Relaxed surfaces of Zr2Ge3 (Pmmn)

Miller indices refer to the conventional cell with roughly a = 3.9 Å, b = 3.8 Å, c = 50.6 Å. A slab's termination, or an adsorbate's site, needn't be the most stable one. Unless it was free, the lattice is the bulk crystal's, which may come from another functional.

A (001) slab (24 Ge and 16 Zr atoms), relaxed in r2SCAN:
40
Lattice="3.8136 0 0 0 3.849 0 0 0 63.1006" pbc="T T F"
Ge 2.86 0.962 7.356
Ge 0.953 2.887 7.404
Zr 2.86 2.887 9.732
Ge 0.953 0.962 10.191
Ge 2.86 0.962 12.091
Zr 0.953 2.887 12.677
Zr 2.86 0.962 14.88
Ge 0.953 2.887 15.417
Ge 2.86 2.887 17.213
Zr 0.953 0.962 17.751
Zr 2.86 2.887 19.967
Ge 0.953 0.962 20.502
Ge 2.86 0.962 22.279
Zr 0.953 2.887 23.03
Ge 0.953 0.962 25.212
Ge 2.86 2.887 25.197
Zr 2.86 0.962 27.385
Ge 0.953 2.887 28.13
Ge 2.86 2.887 29.908
Zr 0.953 0.962 30.434
Zr 2.86 2.887 32.667
Ge 0.953 0.962 33.192
Ge 2.86 0.962 34.971
Zr 0.953 2.887 35.716
Ge 0.953 0.962 37.904
Ge 2.86 2.887 37.889
Zr 2.86 0.962 40.071
Ge 0.953 2.887 40.822
Ge 2.86 2.887 42.599
Zr 0.953 0.962 43.133
Zr 2.86 2.887 45.35
Ge 0.953 0.962 45.887
Ge 2.86 0.962 47.684
Zr 0.953 2.887 48.221
Zr 2.86 0.962 50.424
Ge 0.953 2.887 51.009
Ge 2.86 2.887 52.91
Zr 0.953 0.962 53.368
Ge 2.86 0.962 55.696
Ge 0.953 2.887 55.744
